Relaxed structures: P63/mmc Li3As(10-11) on F-43m GaN(100)

2 cells of Li3As(10-11) on 8 of GaN(100), with [1-210] along [001]; the film is strained by +4.4% and +3.5% in the plane and −1.4% along its normal. The learned potential PET-MAD placed the film on the substrate, for up to three pairs of terminations. DFT then relaxed up to 6 Å on each side of the interface, with the rest of the substrate held and the rest of the film rigid, and the same atoms of each slab alone.

The interface (28 As, 72 Ga, 84 Li and 72 N atoms), relaxed in r2SCAN+rVV10:
256
Lattice="3.1795 3.1795 0 -12.7181 12.7181 0 0 0 56" pbc="T T F"
Ga 1.591 1.589 6.596
Ga -1.588 4.769 6.596
Ga -4.768 7.948 6.596
Ga -7.947 11.128 6.596
N -0.079 1.592 7.157
N -3.258 4.771 7.157
N 0.078 4.771 7.163
N -6.438 7.951 7.157
N -3.102 7.95 7.163
N -9.617 11.13 7.157
N -6.281 11.13 7.163
N -9.461 14.309 7.163
Ga -0.001 0.003 8.29
Ga -3.18 3.183 8.29
Ga 0.001 3.18 8.29
Ga -6.36 6.362 8.29
Ga -3.178 6.359 8.29
Ga -9.539 9.542 8.29
Ga -6.358 9.539 8.29
Ga -9.537 12.719 8.29
N -1.589 3.177 9.418
N 1.59 3.185 9.419
N -4.769 6.356 9.418
N -1.59 6.364 9.419
N -7.949 9.536 9.418
N -4.769 9.544 9.419
N -11.128 12.716 9.418
N -7.949 12.723 9.419
Ga -1.589 1.591 10.54
Ga 1.59 1.591 10.539
Ga -4.769 4.77 10.54
Ga -1.589 4.771 10.539
Ga -7.948 7.95 10.54
Ga -4.769 7.95 10.539
Ga -11.127 11.129 10.54
Ga -7.948 11.13 10.539
N 0 1.59 11.659
N -3.179 4.769 11.659
N 0 4.769 11.659
N -6.359 7.949 11.659
N -3.179 7.949 11.659
N -9.539 11.128 11.659
N -6.359 11.128 11.659
N -9.539 14.308 11.659
Ga 0 0 12.783
Ga -3.18 3.179 12.783
Ga 0 3.179 12.783
Ga -6.359 6.359 12.783
Ga -3.179 6.359 12.783
Ga -9.539 9.539 12.783
Ga -6.359 9.539 12.783
Ga -9.539 12.718 12.783
N -1.59 3.179 13.907
N 1.59 3.18 13.907
N -4.769 6.359 13.907
N -1.59 6.359 13.907
N -7.949 9.539 13.907
N -4.769 9.539 13.907
N -11.128 12.718 13.907
N -7.949 12.718 13.907
Ga -1.59 1.59 15.031
Ga 1.59 1.59 15.031
Ga -4.769 4.769 15.031
Ga -1.59 4.769 15.031
Ga -7.949 7.949 15.031
Ga -4.769 7.949 15.031
Ga -11.128 11.128 15.031
Ga -7.949 11.128 15.031
N 0 1.59 16.155
N -3.179 4.769 16.155
N 0 4.769 16.155
N -6.359 7.949 16.155
N -3.179 7.949 16.155
N -9.539 11.128 16.155
N -6.359 11.128 16.155
N -9.539 14.308 16.155
Ga 0 0 17.28
Ga -3.179 3.179 17.28
Ga 0 3.179 17.28
Ga -6.359 6.359 17.28
Ga -3.179 6.359 17.28
Ga -9.539 9.539 17.28
Ga -6.359 9.539 17.28
Ga -9.539 12.718 17.28
N -1.59 3.179 18.404
N 1.59 3.18 18.404
N -4.769 6.359 18.404
N -1.59 6.359 18.404
N -7.949 9.539 18.404
N -4.769 9.539 18.404
N -11.128 12.718 18.404
N -7.949 12.718 18.404
Ga -1.59 1.59 19.528
Ga 1.59 1.59 19.528
Ga -4.769 4.769 19.528
Ga -1.59 4.769 19.528
Ga -7.949 7.949 19.528
Ga -4.769 7.949 19.528
Ga -11.128 11.128 19.528
Ga -7.949 11.128 19.528
N -3.173 4.766 20.627
N 0.006 4.763 20.642
N -3.183 7.944 20.631
N -6.369 7.957 20.635
N 0.008 1.589 20.652
N -9.539 11.132 20.664
N -6.368 11.125 20.656
N -9.536 14.308 20.664
Ga -3.158 3.187 21.746
Ga -3.19 6.349 21.747
Ga -3.196 9.54 21.739
Ga -0.001 0.007 21.782
Ga 0.014 3.182 21.769
Ga -6.375 9.526 21.779
Ga -9.523 12.722 21.794
Ga -6.367 12.711 21.78
N -4.795 6.356 22.833
N -1.574 6.365 22.815
N -1.573 3.169 22.883
N 1.591 3.219 22.915
N -7.978 9.508 22.912
N -4.771 9.515 22.863
N -11.125 12.729 22.905
N -7.931 12.717 22.948
Ga -1.55 4.803 23.943
Ga -1.631 7.939 23.945
Ga 1.579 1.612 24.013
Ga -4.77 7.92 23.984
Ga -7.934 11.079 24.039
Ga -4.773 11.061 24.028
Ga -1.581 1.626 24.063
Ga -11.108 11.169 24.051
N -3.181 4.808 24.895
N -6.34 7.86 25.076
N -9.566 14.395 25.116
N 0.015 1.627 25.194
N -3.19 7.922 25.158
N -6.356 10.988 25.187
N -0.06 4.817 25.257
N -9.497 11.159 25.256
Li -2.795 3.395 25.958
Ga -3.239 6.276 25.993
Li -6.665 12.613 26.012
Ga -6.415 9.368 26.123
Ga -9.404 12.845 26.068
Ga 0.252 3.187 26.153
Li -3.194 9.524 26.213
Li -0.037 0.039 26.296
Li -0.831 5.251 27.377
Li -8.54 10.741 27.393
As -3.334 5.19 28.147
As -8.228 13.13 28.15
As 0.968 3.648 28.418
As -6.857 8.874 28.435
Li -1.823 3.285 29.013
Li -2.251 7.286 28.988
Li -6.382 11.522 28.973
Li -10.328 12.018 29.048
Li -5.073 7.013 29.376
Li -9.984 14.73 29.444
Li -0.058 1.651 29.866
Li -4.746 9.843 29.872
Li 0.087 4.577 30.616
Li -7.681 9.69 30.624
Li -3.474 5.303 30.719
Li -8.274 13.154 30.747
As -3.177 8.145 31.178
As -11.143 12.857 31.225
As -1.876 3.412 31.708
As -6.44 11.581 31.733
Li -1.48 6.41 32.296
Li -5.194 6.946 32.307
Li -9.429 11.18 32.296
Li -9.963 14.894 32.307
Li -0.091 1.842 32.856
Li -4.86 9.791 32.856
Li 0.23 4.705 33.388
Li -7.718 9.474 33.388
Li -2.612 4.367 33.939
Li -3.148 8.082 33.949
Li -7.381 12.316 33.939
Li -11.097 12.852 33.949
As 1.937 2.996 34.54
As -6.012 7.765 34.54
As -1.417 6.35 35.042
As -9.366 11.119 35.042
Li -0.049 1.8 35.643
Li -4.284 6.034 35.633
Li -4.818 9.749 35.643
Li -9.053 13.983 35.633
Li 0.286 4.645 36.193
Li -7.663 9.415 36.193
Li -2.573 4.328 36.725
Li -7.342 12.277 36.725
Li 1.998 2.937 37.286
Li -2.236 7.17 37.276
Li -5.951 7.706 37.286
Li -10.185 11.94 37.276
As -0.867 2.62 37.877
As -5.636 10.569 37.877
As -4.22 5.973 38.379
As -8.989 13.922 38.379
Li 0.862 0.889 38.969
Li 0.328 4.604 38.98
Li -3.908 8.838 38.969
Li -7.621 9.373 38.98
Li -2.518 4.269 39.53
Li -7.287 12.218 39.53
Li -2.197 7.132 40.062
Li -10.146 11.901 40.062
Li -0.806 2.561 40.623
Li -5.039 6.794 40.612
Li -5.575 10.51 40.623
Li -9.808 14.743 40.612
As -0.491 5.423 41.214
As -8.439 10.192 41.214
As -3.844 8.777 41.715
As -11.793 13.546 41.715
Li 1.238 3.692 42.306
Li -2.476 4.227 42.317
Li -6.711 8.461 42.306
Li -7.245 12.176 42.317
Li -2.142 7.073 42.866
Li -10.09 11.842 42.866
Li -5 6.756 43.399
Li -9.769 14.704 43.399
Li 0.106 1.649 43.949
Li -4.663 9.598 43.949
Li -0.43 5.364 43.96
Li -8.378 10.133 43.96
As -3.312 5.071 44.502
As -8.081 13.02 44.502
As 1.245 3.689 45.032
As -6.703 8.458 45.032
Li -1.541 3.292 45.518
Li -6.311 11.241 45.518
Li -2.185 7.124 45.56
Li -10.134 11.893 45.56
Li -5.05 6.805 46.229
Li -9.819 14.754 46.229
Li 0.184 4.744 47.011
Li -7.764 9.513 47.011
Li 0.04 1.71 47.095
Li -3.253 5.017 47.114
Li -4.73 9.659 47.095
Li -8.022 12.966 47.114
As -2.943 7.883 47.828
As -10.892 12.652 47.828
As -1.669 3.416 48.406
As -6.438 11.365 48.406
Li -1.298 6.242 48.826
Li -9.247 11.012 48.826
Li -4.683 6.446 48.967
Li -9.452 14.395 48.967
Li 0.557 4.36 49.486
Li -7.392 9.129 49.486

The strained slab of P63/mmc Li3As(10-11) alone (28 As and 84 Li atoms), relaxed in r2SCAN+rVV10:
112
Lattice="3.1795 3.1795 0 -12.7181 12.7181 0 0 0 35.84" pbc="T T F"
Li -5.137 6.921 6.702
Li -9.923 14.871 6.709
Li -0.607 2.376 6.775
Li -5.359 10.323 6.769
Li -0.963 5.886 7.011
Li -8.93 10.675 6.993
As -3.511 5.258 7.608
As -8.289 13.214 7.606
As 1.094 3.852 7.894
As -6.846 8.627 7.882
Li -2.437 7.362 8.587
Li -10.395 12.14 8.581
Li -1.945 3.664 8.744
Li -6.722 11.618 8.732
Li -5.186 6.926 9.291
Li -9.963 14.883 9.297
Li -0.086 1.826 9.542
Li -4.856 9.778 9.544
Li 0.263 4.653 10.239
Li -7.68 9.42 10.23
Li -3.501 5.248 10.274
Li -8.278 13.206 10.267
As -3.229 8.152 10.867
As -11.179 12.92 10.863
As -6.553 11.474 11.349
As -1.785 3.523 11.354
Li -1.502 6.42 11.935
Li -5.215 6.955 11.945
Li -9.451 11.19 11.935
Li -9.985 14.904 11.945
Li -0.112 1.852 12.495
Li -4.881 9.801 12.495
Li 0.209 4.714 13.027
Li -7.74 9.484 13.027
Li -2.633 4.377 13.577
Li -3.169 8.092 13.588
Li -7.403 12.326 13.577
Li -11.118 12.862 13.588
As 1.915 3.006 14.179
As -6.034 7.775 14.179
As -1.438 6.36 14.68
As -9.387 11.129 14.68
Li -0.07 1.81 15.282
Li -4.305 6.044 15.271
Li -4.839 9.759 15.282
Li -9.075 13.993 15.271
Li 0.264 4.655 15.832
Li -7.685 9.425 15.832
Li -2.594 4.338 16.364
Li -7.364 12.287 16.364
Li 1.976 2.947 16.925
Li -2.257 7.18 16.914
Li -5.973 7.716 16.925
Li -10.206 11.95 16.914
As -0.888 2.63 17.516
As -5.657 10.578 17.516
As -4.242 5.983 18.017
As -9.011 13.932 18.017
Li 0.84 0.899 18.608
Li 0.306 4.613 18.619
Li -3.929 8.848 18.608
Li -7.643 9.383 18.619
Li -2.539 4.279 19.168
Li -7.308 12.228 19.168
Li -2.218 7.142 19.7
Li -10.167 11.911 19.7
Li -0.827 2.571 20.261
Li -5.061 6.804 20.251
Li -5.596 10.52 20.261
Li -9.83 14.753 20.251
As -0.512 5.433 20.852
As -8.461 10.202 20.852
As -3.865 8.787 21.354
As -11.814 13.556 21.354
Li 1.216 3.702 21.945
Li -6.732 8.471 21.945
Li -2.497 4.237 21.955
Li -7.266 12.186 21.955
Li -2.163 7.083 22.505
Li -10.112 11.852 22.505
Li -5.021 6.766 23.037
Li -9.791 14.714 23.037
Li 0.085 1.659 23.587
Li -0.451 5.374 23.598
Li -4.684 9.608 23.587
Li -8.4 10.143 23.598
As -3.333 5.081 24.141
As -8.102 13.03 24.141
As 1.224 3.699 24.671
As -6.725 8.468 24.671
Li -1.563 3.302 25.156
Li -2.207 7.134 25.199
Li -6.332 11.251 25.156
Li -10.155 11.903 25.199
Li -5.071 6.815 25.868
Li -9.841 14.764 25.868
Li 0.163 4.754 26.649
Li -7.786 9.523 26.649
Li 0.018 1.72 26.734
Li -4.751 9.669 26.734
Li -3.274 5.027 26.753
Li -8.043 12.976 26.753
As -2.965 7.893 27.466
As -10.914 12.662 27.466
As -1.69 3.426 28.045
As -6.459 11.375 28.045
Li -1.319 6.252 28.465
Li -9.268 11.021 28.465
Li -4.704 6.456 28.606
Li -9.473 14.404 28.606
Li 0.536 4.37 29.124
Li -7.413 9.139 29.124

The interface (28 As, 72 Ga, 84 Li and 72 N atoms), relaxed in r2SCAN+rVV10:
256
Lattice="3.1795 3.1795 0 -12.7181 12.7181 0 0 0 56" pbc="T T F"
Ga 1.591 1.589 6.71
Ga -1.588 4.769 6.71
Ga -4.768 7.948 6.71
Ga -7.947 11.128 6.71
N -0.079 1.592 7.272
N -3.258 4.771 7.272
N 0.078 4.771 7.278
N -6.438 7.951 7.272
N -3.102 7.95 7.278
N -9.617 11.13 7.272
N -6.281 11.13 7.278
N -9.461 14.309 7.278
Ga -0.001 0.003 8.405
Ga -3.18 3.183 8.405
Ga 0.001 3.18 8.405
Ga -6.36 6.362 8.405
Ga -3.178 6.359 8.405
Ga -9.539 9.542 8.405
Ga -6.358 9.539 8.405
Ga -9.537 12.719 8.405
N -1.589 3.177 9.533
N 1.59 3.185 9.534
N -4.769 6.356 9.533
N -1.59 6.364 9.534
N -7.949 9.536 9.533
N -4.769 9.544 9.534
N -11.128 12.716 9.533
N -7.949 12.723 9.534
Ga -1.589 1.591 10.655
Ga 1.59 1.591 10.654
Ga -4.769 4.77 10.655
Ga -1.589 4.771 10.654
Ga -7.948 7.95 10.655
Ga -4.769 7.95 10.654
Ga -11.127 11.129 10.655
Ga -7.948 11.13 10.654
N 0 1.59 11.774
N -3.179 4.769 11.774
N 0 4.769 11.774
N -6.359 7.949 11.774
N -3.179 7.949 11.774
N -9.539 11.128 11.774
N -6.359 11.128 11.774
N -9.539 14.308 11.774
Ga 0 0 12.898
Ga -3.18 3.179 12.898
Ga 0 3.179 12.898
Ga -6.359 6.359 12.898
Ga -3.179 6.359 12.898
Ga -9.539 9.539 12.898
Ga -6.359 9.539 12.898
Ga -9.539 12.718 12.898
N -1.59 3.179 14.022
N 1.59 3.18 14.022
N -4.769 6.359 14.022
N -1.59 6.359 14.022
N -7.949 9.539 14.022
N -4.769 9.539 14.022
N -11.128 12.718 14.022
N -7.949 12.718 14.022
Ga -1.59 1.59 15.146
Ga 1.59 1.59 15.146
Ga -4.769 4.769 15.146
Ga -1.59 4.769 15.146
Ga -7.949 7.949 15.146
Ga -4.769 7.949 15.146
Ga -11.128 11.128 15.146
Ga -7.949 11.128 15.146
N 0 1.59 16.27
N -3.179 4.769 16.27
N 0 4.769 16.27
N -6.359 7.949 16.27
N -3.179 7.949 16.27
N -9.539 11.128 16.27
N -6.359 11.128 16.27
N -9.539 14.308 16.27
Ga 0 0 17.394
Ga -3.179 3.179 17.394
Ga 0 3.179 17.394
Ga -6.359 6.359 17.394
Ga -3.179 6.359 17.394
Ga -9.539 9.539 17.394
Ga -6.359 9.539 17.394
Ga -9.539 12.718 17.394
N -1.59 3.179 18.519
N 1.59 3.18 18.519
N -4.769 6.359 18.519
N -1.59 6.359 18.519
N -7.949 9.539 18.519
N -4.769 9.539 18.519
N -11.128 12.718 18.519
N -7.949 12.718 18.519
Ga -1.59 1.59 19.643
Ga 1.59 1.59 19.643
Ga -4.769 4.769 19.643
Ga -1.59 4.769 19.643
Ga -7.949 7.949 19.643
Ga -4.769 7.949 19.643
Ga -11.128 11.128 19.643
Ga -7.949 11.128 19.643
N -6.353 11.127 20.747
N -0.011 1.59 20.768
N -3.176 4.771 20.774
N 0.002 4.762 20.773
N -6.355 7.948 20.759
N -3.177 7.945 20.766
N -9.539 11.134 20.751
N -9.549 14.312 20.757
Ga -3.163 3.176 21.89
Ga -0.014 3.168 21.897
Ga 3.159 3.174 21.887
Ga -3.172 6.365 21.9
Ga -9.526 9.539 21.86
Ga -6.339 9.547 21.869
Ga -3.191 9.538 21.881
Ga -9.56 12.721 21.876
N -7.944 12.723 22.935
N 1.565 3.151 23.026
N -1.555 6.346 23.012
N -4.791 6.381 22.991
N -7.921 9.534 22.963
N -4.769 9.561 23.024
N -11.162 12.719 22.995
N -1.591 3.171 23.057
Ga 1.562 4.721 24.144
Ga -4.75 4.789 24.097
Ga -7.921 8 24.134
Ga -4.794 7.962 24.137
Ga -7.944 11.142 24.054
Ga -7.958 14.276 24.089
Ga -1.58 4.782 24.172
Ga -11.145 14.278 24.164
N -3.195 7.937 25.13
N -9.509 11.111 25.126
N -6.358 11.234 25.17
N -9.538 14.248 25.247
N -0.062 1.488 25.317
N -3.179 4.818 25.268
N 0.04 4.768 25.406
N -6.389 7.984 25.451
Ga -0.227 3.098 26.187
Ga -3.042 6.425 26.191
Ga -6.224 9.724 26.164
Ga -9.623 12.636 26.162
Li -6.023 6.167 26.259
Li -6.526 12.806 26.271
Li -0.202 6.517 26.43
Li -12.398 12.568 26.352
Li 1.402 4.548 27.151
Li -7.189 7.928 27.475
As -2.272 7.22 28.273
As -10.44 12.023 28.28
As -0.618 3.005 28.573
As -6.016 10.076 28.562
Li -8.64 10.386 29.077
Li -9.107 13.908 29.137
Li -0.7 5.532 29.22
Li -4.206 5.921 29.151
Li 0.889 1.056 29.543
Li -4.09 8.629 29.547
Li 1.251 3.879 30.196
Li -6.932 8.404 30.301
Li -6.66 11.368 30.704
Li -1.717 3.584 30.778
Li -2.318 7.177 30.902
Li -10.323 11.993 30.865
As -5.163 6.79 31.391
As -9.919 14.814 31.404
As -8.585 10.13 31.844
As -0.48 5.506 31.891
Li 0.785 0.893 32.485
Li -3.45 5.127 32.475
Li -3.984 8.842 32.485
Li -8.22 13.076 32.475
Li 1.119 3.738 33.035
Li -6.83 8.508 33.035
Li -1.74 3.421 33.567
Li -6.509 11.37 33.567
Li -1.402 6.263 34.117
Li -5.118 6.799 34.128
Li -9.351 11.033 34.117
Li -9.887 14.748 34.128
As -0.033 1.713 34.719
As -4.803 9.661 34.719
As -3.387 5.066 35.221
As -8.156 13.015 35.221
Li 1.161 3.696 35.822
Li -3.074 7.93 35.812
Li -6.788 8.466 35.822
Li -11.023 12.7 35.812
Li -1.684 3.362 36.372
Li -6.454 11.311 36.372
Li -1.363 6.225 36.904
Li -9.312 10.994 36.904
Li 0.028 1.654 37.465
Li -4.206 5.887 37.454
Li -4.742 9.602 37.465
Li -8.975 13.836 37.454
As 0.343 4.516 38.056
As -7.606 9.285 38.056
As -3.011 7.87 38.557
As -10.959 12.639 38.557
Li 2.071 2.785 39.148
Li -5.878 7.554 39.148
Li -1.642 3.32 39.159
Li -6.412 11.269 39.159
Li -1.308 6.165 39.708
Li -9.257 10.935 39.708
Li -4.167 5.848 40.24
Li -8.936 13.797 40.24
Li 0.404 4.457 40.801
Li -3.83 8.691 40.791
Li -7.545 9.226 40.801
Li -11.778 13.46 40.791
As -2.461 4.14 41.393
As -7.23 12.089 41.393
As 2.135 2.724 41.894
As -5.814 7.494 41.894
Li -0.732 2.409 42.485
Li -1.266 6.123 42.495
Li -5.501 10.358 42.485
Li -9.215 10.893 42.495
Li -4.112 5.789 43.045
Li -8.881 13.738 43.045
Li -3.791 8.652 43.577
Li -11.739 13.421 43.577
Li 1.316 3.545 44.128
Li -2.4 4.081 44.138
Li -6.633 8.314 44.128
Li -7.169 12.03 44.138
As -2.135 6.994 44.721
As -10.084 11.763 44.721
As -0.66 2.341 45.178
As -5.429 10.29 45.178
Li -0.406 5.264 45.78
Li -4.162 5.841 45.82
Li -8.355 10.033 45.78
Li -8.931 13.79 45.82
Li -3.794 8.651 46.431
Li -11.743 13.42 46.431
Li 1.291 3.569 46.756
Li -6.658 8.339 46.756
Li -1.969 6.834 47.346
Li -9.918 11.603 47.346
Li -1.448 3.127 47.462
Li -6.218 11.076 47.462
As -5 6.655 48.169
As -9.77 14.603 48.169
As -0.375 5.235 48.421
As -8.324 10.005 48.421
Li -2.9 4.578 49.045
Li -7.67 12.527 49.045
Li -3.272 8.112 49.293
Li -11.221 12.881 49.293
Li 1.263 3.569 49.351
Li -6.686 8.338 49.351

The strained slab of P63/mmc Li3As(10-11) alone (28 As and 84 Li atoms), relaxed in r2SCAN+rVV10:
112
Lattice="3.1795 3.1795 0 -12.7181 12.7181 0 0 0 35.84" pbc="T T F"
Li 0.822 0.862 6.861
Li 0.621 4.24 6.934
Li -3.947 8.81 6.861
Li -7.327 9.009 6.934
Li -2.946 4.624 7.151
Li -7.716 12.573 7.151
As -2.306 7.163 7.763
As -10.255 11.933 7.763
As -0.885 2.566 8.047
As -5.654 10.515 8.047
Li -4.414 6.091 8.739
Li -9.183 14.04 8.739
Li -0.714 5.569 8.876
Li -8.663 10.338 8.876
Li 0.79 0.886 9.453
Li -3.98 8.835 9.453
Li 1.118 3.738 9.73
Li -6.831 8.507 9.73
Li -1.706 3.382 10.386
Li -2.288 7.146 10.421
Li -6.475 11.331 10.386
Li -10.236 11.915 10.421
As -5.192 6.868 11.026
As -9.961 14.816 11.026
As -0.563 5.42 11.504
As -8.512 10.189 11.504
Li 0.775 0.9 12.104
Li -3.46 5.135 12.094
Li -3.994 8.849 12.104
Li -8.23 13.083 12.094
Li 1.109 3.746 12.654
Li -6.84 8.515 12.654
Li -1.749 3.429 13.186
Li -6.519 11.377 13.186
Li -1.412 6.271 13.736
Li -5.128 6.806 13.747
Li -9.361 11.04 13.736
Li -9.897 14.755 13.747
As -0.043 1.72 14.338
As -4.812 9.669 14.338
As -3.397 5.074 14.839
As -8.166 13.023 14.839
Li 1.151 3.704 15.441
Li -3.084 7.938 15.43
Li -6.798 8.473 15.441
Li -11.033 12.707 15.43
Li -1.694 3.369 15.99
Li -6.464 11.318 15.99
Li -1.373 6.232 16.523
Li -9.322 11.001 16.523
Li 0.018 1.661 17.084
Li -4.216 5.894 17.073
Li -4.752 9.61 17.084
Li -8.985 13.843 17.073
As 0.333 4.523 17.675
As -7.616 9.293 17.675
As -3.021 7.877 18.176
As -10.969 12.646 18.176
Li 2.061 2.792 18.767
Li -1.652 3.328 18.778
Li -5.887 7.562 18.767
Li -6.421 11.276 18.778
Li -1.318 6.173 19.327
Li -9.267 10.942 19.327
Li -4.177 5.856 19.859
Li -8.946 13.805 19.859
Li 0.394 4.464 20.42
Li -3.84 8.698 20.41
Li -7.555 9.234 20.42
Li -11.788 13.467 20.41
As -2.47 4.147 21.011
As -7.24 12.096 21.011
As 2.125 2.732 21.513
As -5.824 7.501 21.513
Li -0.742 2.416 22.104
Li -1.276 6.131 22.114
Li -5.511 10.365 22.104
Li -9.225 10.9 22.114
Li -4.122 5.797 22.664
Li -8.891 13.745 22.664
Li -3.8 8.659 23.196
Li -11.749 13.428 23.196
Li 1.306 3.552 23.746
Li -6.643 8.322 23.746
Li -2.409 4.088 23.757
Li -7.179 12.037 23.757
As -2.145 7.001 24.34
As -10.094 11.771 24.34
As -0.67 2.348 24.797
As -5.439 10.297 24.797
Li -0.416 5.271 25.399
Li -4.172 5.849 25.439
Li -8.365 10.041 25.399
Li -8.941 13.798 25.439
Li -3.804 8.659 26.05
Li -11.753 13.428 26.05
Li 1.281 3.577 26.375
Li -6.668 8.346 26.375
Li -1.979 6.841 26.965
Li -9.928 11.61 26.965
Li -1.458 3.135 27.081
Li -6.227 11.084 27.081
As -5.01 6.662 27.788
As -9.78 14.611 27.788
As -0.385 5.243 28.04
As -8.334 10.012 28.04
Li -2.91 4.586 28.664
Li -7.68 12.535 28.664
Li -3.282 8.119 28.912
Li -11.231 12.889 28.912
Li 1.253 3.576 28.97
Li -6.695 8.345 28.97
